Relaxed point defects in Hf3O3N2 (Cmcm)

Each is one defect in a periodic cell, named by the atoms that it adds and removes. Nearby atoms may have rearranged, and its site needn't be the most stable one. Unless it was free, the lattice is the bulk crystal's, which may come from another functional.

N in place of one Hf atom (Hf29N21O30, charge -1), loosely relaxed in r2SCAN:
80
Lattice="0 -10.5088 0 0 0 10.536 -10.0793 -5.2544 0" pbc="T T T"
Hf -8.086 -12.018 0.611
Hf -4.044 -12.026 0.601
Hf -6.042 -6.784 0.617
Hf -2.004 -6.779 0.578
Hf -0.035 -1.512 0.599
N -10.077 -12.613 0.824
N -8.071 -7.313 0.834
N -2.05 -2.105 0.839
N -6.064 -12.611 0.853
N -4.017 -7.364 0.862
O -10.078 -15.272 1.107
O -4.045 -10.065 1.23
O -8.072 -10.042 1.229
O -6.045 -4.796 1.225
O -2.036 -4.814 1.223
Hf -10.078 -13.888 2.611
Hf -8.103 -8.438 2.63
O -6.052 -7.853 2.637
Hf -6.028 -3.254 2.625
Hf -1.987 -3.284 2.647
O -0.016 -2.702 2.565
O -4.033 -2.64 2.645
O -8.068 -13.082 2.668
Hf -4.031 -8.495 2.65
O -1.958 -7.908 2.721
O -10.052 -15.52 3.663
O -8.02 -9.993 4.02
O -4.058 -10.06 4.055
O -1.931 -4.859 4.052
O -6.084 -4.783 4.066
N -6.008 -12.601 4.432
N -8.089 -7.336 4.45
N -4.055 -7.33 4.417
N -2.008 -2.125 4.445
Hf -7.901 -11.894 4.558
N -9.887 -12.798 4.654
Hf -3.977 -12.021 4.661
Hf -6.072 -6.767 4.683
Hf -2.053 -6.907 4.756
Hf -0.014 -1.377 4.758
N -9.466 -13.721 5.559
Hf -1.98 -3.797 5.843
Hf -8.09 -8.958 5.89
Hf -4.049 -9.004 5.907
Hf -6.015 -3.735 5.883
N -8.212 -13.593 5.97
N -6.069 -8.372 6.113
N -2.159 -8.371 6.131
N -0.01 -3.28 6.143
N -4.048 -3.209 6.09
O -7.995 -10.966 6.431
O -4.041 -11 6.487
O -10.075 -5.851 6.529
O -6.058 -5.686 6.505
O -2.033 -5.733 6.5
O -6.113 -13.174 7.802
Hf -4.043 -12.546 7.892
Hf -8.14 -12.439 7.947
O -8.073 -7.927 7.926
Hf -6.062 -7.268 7.924
Hf -2.003 -7.308 7.865
O -2.053 -2.669 7.915
Hf -0.031 -2.023 7.874
O -4.092 -7.929 7.966
O -10.075 -12.88 8.108
O -4.073 -10.979 9.314
O -8.046 -10.944 9.319
O -6.059 -5.711 9.334
O -2.086 -5.721 9.336
O -0.019 -0.474 9.318
N -8.046 -13.642 9.691
N -6.068 -8.402 9.74
N -2.038 -8.442 9.708
N -4.074 -3.158 9.69
Hf -0.012 -8.982 9.845
N -0.026 -3.181 9.753
Hf -4.041 -9.001 9.935
Hf -2.036 -3.756 9.936
Hf -6.069 -3.75 9.941
Hf -8.092 -8.968 9.959

N in place of one Hf atom (Hf29N21O30, charge -3), loosely relaxed in r2SCAN:
80
Lattice="0 -10.5088 0 0 0 10.536 -10.0793 -5.2544 0" pbc="T T T"
N -10.077 -12.524 0.634
Hf -8.124 -12.079 0.643
Hf -4.022 -12.052 0.558
Hf -10.078 -6.773 0.556
Hf -6.055 -6.797 0.558
Hf -1.953 -6.828 0.643
N -6.002 -12.654 0.757
N -8.063 -7.398 0.793
N -4.076 -7.401 0.759
N -2.014 -2.146 0.793
O -10.077 -15.425 1.107
O -8.057 -10.078 1.201
O -4.024 -10.077 1.199
O -6.055 -4.822 1.197
O -2.015 -4.826 1.198
O -7.873 -12.846 2.624
Hf -8.044 -8.52 2.602
Hf -4.031 -8.475 2.595
O -10.078 -7.97 2.634
O -6.049 -7.833 2.599
O -2.203 -7.599 2.622
Hf -2.034 -3.269 2.601
Hf -6.045 -3.219 2.594
O -4.027 -2.584 2.597
O -4.021 -10.062 4.027
O -7.809 -10.048 3.996
O -6.053 -4.806 4.026
O -2.269 -4.799 3.995
O -10.075 -15.417 4.148
N -10.075 -12.561 4.363
N -8.067 -7.394 4.412
N -2.011 -2.14 4.41
N -5.965 -12.638 4.456
N -4.112 -7.381 4.455
Hf -7.97 -12.059 4.562
Hf -2.103 -6.813 4.558
Hf 0 -1.565 4.626
Hf -3.993 -12.031 4.657
Hf -6.082 -6.776 4.656
N 0 -6.114 4.802
Hf -10.077 -14.435 5.806
Hf -8.038 -9.073 5.835
Hf -4.036 -9.008 5.847
Hf -6.04 -3.755 5.848
Hf -2.038 -3.823 5.832
N -8.085 -13.689 6.025
N -1.989 -8.437 6.024
N -10.078 -8.507 6.072
N -6.054 -8.439 6.091
N -4.021 -3.185 6.091
O -7.865 -10.995 6.5
O -3.995 -10.987 6.472
O -6.086 -5.733 6.472
O -2.21 -5.744 6.498
O -0.002 -0.531 6.529
O -10.078 -13.088 7.84
O -6.045 -13.206 7.859
Hf -4.022 -12.572 7.882
Hf -8.084 -12.55 7.884
O -4.032 -7.952 7.858
O -8.059 -7.948 7.869
Hf -10.078 -7.365 7.898
Hf -6.051 -7.317 7.882
Hf -1.99 -7.298 7.884
O -2.019 -2.695 7.871
O 0 -0.547 9.237
O -8.021 -11.011 9.292
O -4.041 -11.004 9.284
O -2.059 -5.759 9.291
O -6.039 -5.749 9.283
N -8.048 -13.729 9.669
N -10.078 -8.525 9.658
N -6.061 -8.457 9.654
N -2.03 -8.477 9.667
N -4.016 -3.203 9.655
Hf -8.062 -9.064 9.911
Hf -4.023 -9.015 9.915
Hf -6.054 -3.76 9.913
Hf -2.015 -3.812 9.908
Hf 0 -9.022 10.055

N in place of one Hf atom (Hf29N21O30, charge -5), loosely relaxed in r2SCAN:
80
Lattice="0 -10.5088 0 0 0 10.536 -10.0793 -5.2544 0" pbc="T T T"
Hf -4.008 -12.033 0.544
Hf -6.067 -6.779 0.546
N -10.078 -12.488 0.596
Hf -8.118 -12.071 0.628
Hf -1.957 -6.816 0.628
Hf -10.077 -6.742 0.554
N -5.977 -12.629 0.748
N -4.1 -7.375 0.748
N -8.068 -7.381 0.798
N -2.007 -2.124 0.798
O -10.06 -15.398 1.09
O -8.028 -10.061 1.193
O -4.014 -10.061 1.185
O -6.059 -4.806 1.184
O -2.046 -4.806 1.191
O -7.861 -12.841 2.574
Hf -8.071 -8.506 2.607
Hf -4.017 -8.449 2.597
O -10.078 -7.945 2.606
O -6.061 -7.848 2.6
O -2.217 -7.587 2.573
Hf -2.008 -3.252 2.605
Hf -6.06 -3.194 2.596
O -4.014 -2.595 2.597
O -8.062 -10.075 4.004
O -4.03 -10.065 4.003
O -6.043 -4.811 4.003
O -2.02 -4.823 4
O -0.021 -10.211 4.126
N -10.078 -12.789 4.204
N -5.997 -12.63 4.439
N -8.059 -7.401 4.416
N -4.077 -7.377 4.439
N -2.018 -2.15 4.416
Hf -8.16 -12.073 4.56
Hf -1.915 -6.819 4.559
Hf -4.016 -12.041 4.651
Hf -6.057 -6.787 4.65
Hf 0 -1.527 4.661
N -10.078 -11.966 5.477
Hf 0 -8.989 5.728
Hf -4.027 -8.993 5.814
Hf -2.02 -3.835 5.848
Hf -6.049 -3.741 5.812
Hf -8.057 -9.086 5.85
N -8.028 -13.743 6.069
N -2.048 -8.491 6.071
N -6.063 -8.427 6.084
N 0.001 -3.287 6.111
N -4.015 -3.175 6.084
O -7.743 -10.975 6.512
O -4.032 -10.986 6.456
O -10.066 -5.78 6.514
O -6.046 -5.731 6.457
O -2.337 -5.724 6.51
Hf -8.106 -12.55 7.829
Hf -1.967 -7.297 7.829
O -6.036 -13.184 7.874
Hf -4.029 -12.557 7.862
O -8.06 -7.922 7.87
O -4.041 -7.929 7.874
Hf -10.077 -7.316 7.864
Hf -6.044 -7.302 7.861
O -2.018 -2.67 7.872
O -10.077 -13.211 7.975
O -0.015 -0.525 9.239
O -8.047 -10.987 9.276
O -4.035 -10.984 9.272
O -6.047 -5.73 9.273
O -2.031 -5.732 9.274
N -6.072 -8.439 9.646
N -4.004 -3.185 9.648
N -8.029 -13.704 9.674
N -10.076 -8.497 9.659
N -2.047 -8.449 9.673
Hf -8.072 -9.049 9.899
Hf -4.024 -8.986 9.905
Hf -2.003 -3.795 9.898
Hf -6.053 -3.732 9.903
Hf -10.078 -14.243 10.013

N in place of one Hf atom (Hf29N21O30, charge +2, atomic moments summing to 0.7 μB), loosely relaxed in r2SCAN:
80
Lattice="0 -10.5088 0 0 0 10.536 -10.0793 -5.2544 0" pbc="T T T"
Hf -8.045 -11.992 0.607
Hf -4.056 -12.018 0.595
Hf -6.049 -6.773 0.611
Hf -2.061 -6.742 0.577
Hf -0.034 -1.538 0.618
N -8.068 -7.323 0.834
N -0.01 -7.325 0.813
N -2.062 -2.098 0.846
N -6.065 -12.61 0.852
N -4.031 -7.362 0.862
O -4.038 -10.053 1.231
O -8.07 -10.03 1.219
O -6.078 -4.789 1.221
O -2.045 -4.794 1.226
O -0.037 -10.053 1.291
Hf -0.016 -8.479 2.463
O -8.087 -13.015 2.646
Hf -4.055 -8.511 2.635
Hf -8.102 -8.432 2.623
Hf -6.043 -3.26 2.624
Hf -1.993 -3.245 2.64
O -0.013 -2.616 2.598
O -1.977 -7.872 2.698
O -6.044 -7.846 2.668
O -4.057 -2.627 2.681
O -8.04 -10.01 4.012
O -6.024 -4.814 4.045
O -1.901 -4.834 4.048
O -4.088 -10.076 4.054
O -9.557 -15.056 4.264
N -6.075 -12.633 4.495
N -4.016 -7.352 4.481
N -8.088 -7.346 4.474
N -1.997 -2.083 4.457
N -9.946 -12.858 4.603
Hf -3.999 -12.041 4.648
Hf -7.945 -11.877 4.559
Hf -6.074 -6.779 4.676
Hf -2.064 -6.828 4.668
Hf -0.002 -1.455 4.872
N -9.279 -13.942 5.044
N -8.311 -13.885 5.849
Hf -4.125 -9.08 5.903
Hf -8.078 -8.976 5.903
Hf -5.944 -3.801 5.877
Hf -1.989 -3.789 5.863
N -6.076 -8.424 6.11
N -2.141 -8.38 6.09
N -4.02 -3.224 6.08
N -0.005 -3.181 6.112
O -8.044 -11.026 6.417
O -4.048 -11.024 6.483
O -2.029 -5.753 6.474
O -6.047 -5.731 6.497
O -0.093 -0.538 6.571
O -6.166 -13.224 7.752
Hf -4.051 -12.559 7.902
O -8.081 -7.926 7.914
O -4.054 -7.948 7.904
Hf -6.054 -7.282 7.928
Hf -1.995 -7.264 7.932
O -2.053 -2.67 7.91
Hf -0.036 -1.99 7.92
Hf -8.156 -12.451 7.968
O -0.012 -7.735 8.061
O -8.061 -10.952 9.291
O -4.074 -10.984 9.308
O -6.059 -5.722 9.326
O -2.096 -5.704 9.326
O -0.009 -0.452 9.378
N -8.067 -13.64 9.703
N -6.057 -8.407 9.727
N -2.037 -8.423 9.718
N -4.091 -3.157 9.686
N -0.031 -3.165 9.754
Hf -8.087 -8.961 9.948
Hf -4.047 -9.011 9.927
Hf -0.022 -8.986 9.85
Hf -6.081 -3.765 9.937
Hf -2.048 -3.733 9.941

N in place of one Hf atom (Hf29N21O30, charge -2, atomic moments summing to 0.7 μB), loosely relaxed in r2SCAN:
80
Lattice="0 -10.5088 0 0 0 10.536 -10.0793 -5.2544 0" pbc="T T T"
Hf -4.018 -12.055 0.571
Hf -10.077 -6.781 0.578
Hf -6.058 -6.801 0.571
Hf -8.117 -12.091 0.671
N 0.001 -7.276 0.67
Hf -1.959 -6.835 0.671
N -5.995 -12.663 0.775
N -8.061 -7.408 0.808
N -4.082 -7.41 0.775
N -2.014 -2.152 0.808
O -10.077 -15.435 1.134
O -8.045 -10.087 1.219
O -4.029 -10.083 1.214
O -6.047 -4.829 1.212
O -2.03 -4.832 1.218
Hf -8.06 -8.519 2.609
Hf -4.055 -8.501 2.595
O -10.077 -7.946 2.638
O -6.062 -7.842 2.626
Hf -2.018 -3.264 2.608
Hf -6.023 -3.246 2.593
O -4.014 -2.589 2.623
O -7.846 -12.886 2.658
O -2.231 -7.635 2.657
N -0.005 -6.371 3.547
O -7.854 -10.041 4.048
O -2.222 -4.786 4.049
O -4.039 -10.056 4.053
O -6.032 -4.802 4.053
O -10.071 -15.358 4.165
N -10.073 -12.535 4.331
N -8.078 -7.381 4.425
N -1.999 -2.124 4.423
N -5.94 -12.625 4.472
N -4.135 -7.369 4.474
Hf -7.841 -12.035 4.573
Hf -2.233 -6.782 4.57
Hf 0.001 -1.513 4.638
Hf -3.965 -12.021 4.673
Hf -6.111 -6.767 4.671
Hf -10.076 -14.4 5.842
Hf -8.06 -9.031 5.87
Hf -4.042 -9.017 5.884
Hf -6.033 -3.765 5.883
Hf -2.017 -3.777 5.868
N -8.072 -13.67 6.016
N -2.001 -8.415 6.013
N -6.057 -8.438 6.108
N -4.019 -3.183 6.109
N 0.001 -3.22 6.08
O -8.057 -10.998 6.452
O -3.988 -10.983 6.494
O -6.093 -5.729 6.493
O -2.023 -5.743 6.452
O -0.004 -0.507 6.543
O -10.078 -13.133 7.843
O -6.054 -13.192 7.872
Hf -8.099 -12.555 7.905
Hf -4.023 -12.568 7.907
O -8.061 -7.94 7.884
O -4.022 -7.937 7.868
Hf -10.077 -7.345 7.92
Hf -6.051 -7.315 7.906
Hf -1.974 -7.3 7.904
O -2.017 -2.688 7.886
O -8.018 -11.017 9.298
O -4.037 -11.004 9.301
O -6.043 -5.75 9.3
O -2.064 -5.763 9.297
O 0 -0.543 9.26
N -8.056 -13.728 9.683
N -10.077 -8.525 9.67
N -6.059 -8.462 9.664
N -2.022 -8.473 9.682
N -4.018 -3.207 9.667
Hf -8.063 -9.07 9.927
Hf -4.019 -9.016 9.927
Hf -6.059 -3.761 9.926
Hf -2.013 -3.816 9.925
Hf 0.001 -9.039 10.083

N in place of one Hf atom (Hf29N21O30, charge -4, atomic moments summing to 0.7 μB), loosely relaxed in r2SCAN:
80
Lattice="0 -10.5088 0 0 0 10.536 -10.0793 -5.2544 0" pbc="T T T"
Hf -4.012 -12.041 0.548
Hf -6.064 -6.787 0.549
Hf -8.12 -12.079 0.64
N 0.001 -7.248 0.607
Hf -1.956 -6.823 0.64
Hf -10.078 -6.749 0.551
N -5.983 -12.642 0.748
N -4.094 -7.388 0.748
N -8.069 -7.389 0.796
N -2.007 -2.134 0.795
O 0.001 -10.147 1.083
O -8.036 -10.069 1.197
O -4.017 -10.07 1.188
O -6.056 -4.815 1.187
O -2.039 -4.815 1.195
O -7.856 -12.851 2.591
Hf -8.066 -8.512 2.604
Hf -4.029 -8.466 2.593
O -10.078 -7.941 2.615
O -6.061 -7.85 2.6
O -2.222 -7.596 2.592
Hf -2.012 -3.258 2.603
Hf -6.049 -3.211 2.592
O -4.014 -2.597 2.598
O -8.013 -10.075 4.008
O -4.031 -10.065 4.014
O -6.042 -4.811 4.014
O -2.067 -4.82 4.006
O -10.072 -15.44 4.125
N 0.001 -7.397 4.259
N -5.983 -12.638 4.443
N -8.063 -7.402 4.416
N -4.094 -7.384 4.445
N -2.013 -2.146 4.415
Hf -8.068 -12.075 4.56
Hf -10.078 -6.805 4.646
Hf -2.008 -6.82 4.561
Hf -4.006 -12.039 4.653
Hf -6.069 -6.785 4.653
N -10.077 -11.763 5.317
Hf -10.077 -14.351 5.745
Hf -4.027 -8.999 5.831
Hf -6.049 -3.745 5.829
Hf -8.047 -9.087 5.854
Hf -2.03 -3.835 5.852
N -8.069 -13.709 6.044
N -2.007 -8.456 6.043
N -10.078 -8.524 6.095
N -6.055 -8.432 6.083
N -4.022 -3.179 6.083
O -7.721 -10.973 6.521
O -4.004 -10.986 6.462
O -6.075 -5.73 6.462
O -2.357 -5.719 6.521
O -0.004 -0.519 6.51
O -6.04 -13.202 7.863
O -10.078 -13.134 7.902
Hf -4.026 -12.563 7.868
Hf -8.087 -12.535 7.855
O -8.059 -7.929 7.867
O -4.037 -7.948 7.861
Hf -10.077 -7.335 7.88
Hf -6.047 -7.308 7.867
Hf -1.986 -7.281 7.854
O -2.019 -2.678 7.869
O 0 -0.529 9.229
O -8.042 -10.995 9.286
O -4.039 -10.995 9.275
O -6.041 -5.74 9.275
O -2.038 -5.741 9.285
N -6.069 -8.448 9.646
N -4.008 -3.194 9.648
N -8.036 -13.709 9.666
N -10.077 -8.504 9.653
N -2.041 -8.456 9.663
Hf -8.068 -9.054 9.906
Hf -4.024 -9 9.906
Hf -2.008 -3.8 9.903
Hf -6.054 -3.746 9.905
Hf 0 -8.995 10.018

Hf in place of one O atom (Hf31N20O29, charge +2), loosely relaxed in r2SCAN:
80
Lattice="0 -10.5088 0 0 0 10.536 -10.0793 -5.2544 0" pbc="T T T"
Hf -2.012 -6.778 0.535
Hf -8.047 -12.031 0.576
Hf -4.063 -12.043 0.598
Hf -10.018 -6.818 0.616
Hf -6.057 -6.755 0.576
N -6.054 -12.61 0.811
N -8.042 -7.363 0.822
N -0.007 -7.405 0.811
N -4.016 -7.332 0.817
N -2.01 -1.899 1.01
O -8.005 -10.071 1.181
O -6.067 -4.8 1.177
O -1.999 -4.791 1.156
O -3.751 -10.059 1.266
Hf -10.026 -13.683 2.62
O -8.043 -13.079 2.62
Hf -1.99 -10.55 2.595
Hf -8.053 -8.549 2.62
Hf -4.084 -8.379 2.63
O -10.043 -8.13 2.6
O -2.02 -8.146 2.607
O -6.062 -7.823 2.62
Hf -6.045 -3.283 2.613
Hf -2.006 -3.329 2.61
O -4.059 -2.813 2.609
O -3.771 -10.036 3.98
O -0.339 -10.033 4.014
O -6.094 -4.795 4.049
O -7.998 -10.053 4.054
O -2.012 -4.773 4.076
N -2.001 -1.926 4.23
N -6.044 -12.599 4.408
N -8.058 -7.348 4.407
N -4.02 -7.31 4.417
N -0.011 -7.325 4.407
Hf -8.041 -12.012 4.647
Hf -4.057 -12.03 4.617
Hf -10.039 -6.771 4.62
Hf -6.065 -6.748 4.656
Hf -2.011 -6.741 4.709
Hf -2.006 -3.711 5.849
Hf -8.056 -8.99 5.863
Hf -4.022 -8.979 5.875
Hf -0.016 -8.967 5.882
Hf -6.041 -3.732 5.858
N -8.068 -13.665 6.07
N -6.038 -8.408 6.076
N -2.019 -8.369 6.104
N -4.002 -3.121 6.069
N -0.009 -3.112 6.082
O -4.059 -10.942 6.438
O -8.074 -10.958 6.474
O -10.034 -5.68 6.461
O -6.036 -5.702 6.479
O -2.016 -5.659 6.486
O -6.035 -13.146 7.873
Hf -8.037 -12.507 7.872
Hf -4.021 -12.484 7.877
O -8.066 -7.903 7.896
O -4.031 -7.912 7.882
O -0.003 -7.905 7.882
Hf -6.054 -7.258 7.883
Hf -10.069 -7.23 7.887
Hf -2.024 -7.231 7.882
O -2.005 -2.582 7.885
O -8.091 -10.967 9.291
O -4.063 -10.947 9.327
O -6.035 -5.713 9.288
O -2.011 -5.677 9.288
O -10.029 -5.685 9.402
N -8.06 -13.667 9.669
N -6.031 -8.421 9.691
N -2.019 -8.375 9.654
N -4.007 -3.131 9.687
N -0.021 -3.124 9.713
Hf -10.077 -14.22 9.837
Hf -8.044 -9.007 9.909
Hf -4.016 -8.987 9.892
Hf -6.043 -3.743 9.899
Hf -2.016 -3.738 9.906

Hf in place of one O atom (Hf31N20O29, charge +4), loosely relaxed in r2SCAN:
80
Lattice="0 -10.5088 0 0 0 10.536 -10.0793 -5.2544 0" pbc="T T T"
Hf -7.888 -12.125 0.575
Hf -4.015 -11.99 0.622
Hf -2.188 -6.873 0.575
Hf -6.065 -6.736 0.623
Hf 0 -1.47 0.641
N -5.977 -12.636 0.849
N -8.082 -7.375 0.845
N -4.1 -7.381 0.845
N -1.999 -2.125 0.847
N -10.077 -12.23 0.877
Hf -0.004 -4.833 0.957
O -8.092 -10.079 1.239
O -4.054 -10.045 1.221
O 0 -9.965 1.196
O -6.022 -4.791 1.221
O -1.987 -4.827 1.243
O -8.056 -13.118 2.602
O -2.022 -7.867 2.6
Hf -7.935 -8.472 2.699
Hf -4.028 -8.511 2.666
Hf 0 -8.45 2.684
O -6.02 -7.818 2.658
Hf -6.052 -3.256 2.668
Hf -2.146 -3.216 2.702
O -4.059 -2.563 2.664
O -10.075 -15.251 4.076
O -7.993 -10.03 4.055
O -4.028 -10.029 4.068
O -6.045 -4.775 4.068
O -2.082 -4.773 4.057
N -6.042 -12.584 4.448
N -8.128 -7.319 4.384
N -4.038 -7.329 4.447
N -0.001 -7.311 4.431
N -1.95 -2.063 4.385
Hf -8.046 -12.003 4.678
Hf -4.046 -11.983 4.672
Hf -6.034 -6.729 4.672
Hf -2.034 -6.747 4.678
Hf 0.001 -1.43 4.773
Hf -8.064 -8.993 5.865
Hf -4.038 -8.967 5.884
Hf 0 -8.942 5.887
Hf -6.041 -3.713 5.886
Hf -2.014 -3.738 5.866
N -8.062 -13.631 6.108
N -6.08 -8.37 6.102
N -2.017 -8.377 6.108
N -3.998 -3.114 6.101
N 0.001 -3.119 6.144
O -8.095 -10.939 6.502
O -4.064 -10.933 6.493
O -6.023 -5.68 6.492
O -1.988 -5.684 6.502
O 0 -0.431 6.57
O -6.061 -13.135 7.896
Hf -8.061 -12.491 7.887
Hf -4.082 -12.465 7.878
O -4.018 -7.88 7.897
O 0.001 -7.885 7.928
Hf -10.077 -7.271 7.896
Hf -5.995 -7.211 7.88
Hf -2.014 -7.237 7.887
O -8.077 -7.889 7.979
O -2.002 -2.637 7.981
O -4.005 -10.964 9.326
O -6.074 -5.708 9.325
O -7.943 -10.948 9.362
O -2.135 -5.695 9.363
O -0.002 -0.511 9.36
N -8.079 -13.662 9.733
N -5.984 -8.378 9.685
N -1.998 -8.409 9.734
N -4.094 -3.121 9.684
Hf -7.891 -8.948 9.797
Hf -2.188 -3.696 9.798
Hf -4.038 -9.026 9.919
Hf 0 -9.03 9.883
N -10.078 -8.703 9.892
Hf -6.042 -3.771 9.922

Hf in place of one O atom (Hf31N20O29, charge +6), loosely relaxed in r2SCAN:
80
Lattice="0 -10.5088 0 0 0 10.536 -10.0793 -5.2544 0" pbc="T T T"
Hf -7.977 -12.032 0.544
Hf -2.101 -6.779 0.542
Hf 0 -1.395 0.47
Hf -4.032 -11.97 0.591
Hf -6.048 -6.716 0.593
N -6.015 -12.552 0.823
N -4.064 -7.299 0.822
N -8.171 -7.36 0.968
N -1.906 -2.108 0.968
O -10.068 -15.215 1.126
N 0 -7.097 1.083
O -4.033 -10.009 1.197
O -6.038 -4.755 1.197
O -8.476 -10.078 1.339
O -1.6 -4.826 1.343
O -8.057 -13.132 2.631
Hf -10.075 -10.815 2.633
Hf -0.001 -8.614 2.631
Hf -7.8 -8.492 2.631
Hf -3.971 -8.508 2.632
O -5.965 -7.863 2.632
O -2.017 -7.884 2.631
Hf -6.105 -3.253 2.632
Hf -2.278 -3.238 2.632
O -4.11 -2.602 2.631
O -8.48 -10.087 3.908
O -1.599 -4.833 3.911
O -10.07 -15.216 4.136
O -4.034 -10.011 4.068
O -6.04 -4.757 4.067
N 0.001 -7.097 4.179
N -8.169 -7.366 4.299
N -1.904 -2.111 4.296
N -6.013 -12.552 4.44
N -4.063 -7.299 4.441
Hf -7.976 -12.033 4.717
Hf -4.03 -11.973 4.67
Hf -2.101 -6.781 4.72
Hf -6.047 -6.717 4.673
Hf -10.078 -6.652 4.793
Hf -10.077 -14.191 5.939
Hf -8.108 -8.952 5.916
Hf -4.072 -8.974 5.889
Hf -6.003 -3.721 5.889
Hf -1.968 -3.701 5.912
N -8.075 -13.591 6.083
N -6.1 -8.374 6.057
N -10.078 -8.307 6.125
N -2.001 -8.341 6.085
N -3.976 -3.119 6.053
O -7.999 -10.9 6.45
O -3.997 -10.943 6.488
O -6.083 -5.687 6.488
O -2.08 -5.648 6.451
O -0.001 -0.35 6.545
O -6.025 -13.151 7.901
O -10.078 -13.064 7.9
Hf -4.012 -12.483 7.901
Hf -8.024 -12.447 7.9
O -8.076 -7.926 7.897
O -4.052 -7.896 7.902
Hf -10.077 -7.211 7.9
Hf -6.061 -7.228 7.901
Hf -2.049 -7.195 7.899
O -2.002 -2.675 7.897
O -7.999 -10.901 9.345
O -4 -10.942 9.31
O -6.083 -5.687 9.313
O -2.078 -5.649 9.346
O -0.006 -0.35 9.253
N -8.075 -13.591 9.716
N -6.104 -8.373 9.746
N -2.002 -8.339 9.715
N -3.973 -3.12 9.749
N 0.001 -3.053 9.674
Hf -10.077 -14.192 9.857
Hf -8.112 -8.956 9.896
Hf -4.076 -8.975 9.911
Hf -6.002 -3.721 9.911
Hf -1.964 -3.705 9.895

Hf in place of one O atom (Hf31N20O29, charge -2, atomic moments summing to 1.3 μB), loosely relaxed in r2SCAN:
80
Lattice="0 -10.5088 0 0 0 10.536 -10.0793 -5.2544 0" pbc="T T T"
Hf -8.076 -11.939 0.533
Hf -6.021 -6.879 0.638
Hf -2.01 -6.846 0.614
Hf -0.101 -1.559 0.63
Hf -4.064 -12.137 0.665
N -6.117 -12.668 0.777
N -10.049 -12.624 0.774
N -4.003 -7.442 0.811
N -2.063 -2.18 0.847
N -8.092 -7.241 0.943
O -9.815 -15.324 1.248
O -4.032 -10.137 1.212
O -8.105 -10.004 1.167
O -2.074 -4.892 1.189
O -6.358 -4.888 1.285
Hf -6.317 -13.656 2.631
Hf -9.83 -13.617 2.632
O -8.069 -12.466 2.631
Hf -8.584 -8.563 2.631
Hf -4.013 -8.575 2.632
O -5.939 -7.881 2.632
O -1.979 -7.91 2.631
Hf -8.15 -5.545 2.634
Hf -1.839 -3.349 2.632
O -4.147 -2.626 2.631
O -9.818 -15.323 4.015
O -6.352 -4.887 3.981
O -4.032 -10.138 4.05
O -8.105 -10.004 4.094
O -2.073 -4.892 4.075
N -8.093 -7.24 4.32
N -2.063 -2.181 4.418
N -6.117 -12.668 4.485
N -10.049 -12.624 4.49
N -4.002 -7.443 4.453
Hf -4.064 -12.137 4.598
Hf -6.021 -6.881 4.624
Hf -2.01 -6.847 4.65
Hf -0.101 -1.56 4.633
Hf -8.075 -11.939 4.73
Hf -8.115 -8.936 5.814
Hf -10.052 -14.286 5.876
Hf -4.03 -9.084 5.872
Hf -6.102 -3.8 5.872
Hf -2.043 -3.812 5.856
N -6.06 -8.458 6.096
N -2.007 -8.5 6.101
N -4.076 -3.247 6.084
N -8.075 -13.668 6.151
N -0.041 -3.194 6.15
O -4.07 -11.054 6.476
O -8.062 -10.904 6.527
O -6.01 -5.768 6.459
O -2.035 -5.789 6.494
O -0.081 -0.463 6.489
O -6.068 -13.217 7.903
Hf -4.051 -12.588 7.899
Hf -8.072 -12.503 7.899
O -4.035 -7.985 7.898
O -0.007 -7.904 7.9
O -8.078 -7.789 7.902
Hf -6.055 -7.308 7.898
Hf -2.028 -7.336 7.9
O -2.072 -2.684 7.9
Hf -0.044 -2.022 7.899
O -4.069 -11.053 9.323
O -8.066 -10.904 9.271
O -6.008 -5.767 9.343
O -2.033 -5.788 9.304
O -0.084 -0.462 9.312
N -8.075 -13.666 9.647
N -6.06 -8.457 9.704
N -2.008 -8.498 9.699
N -4.075 -3.245 9.716
N -0.041 -3.19 9.652
Hf -10.053 -14.286 9.921
Hf -4.031 -9.084 9.928
Hf -6.102 -3.797 9.923
Hf -2.043 -3.811 9.944
Hf -8.115 -8.937 9.981
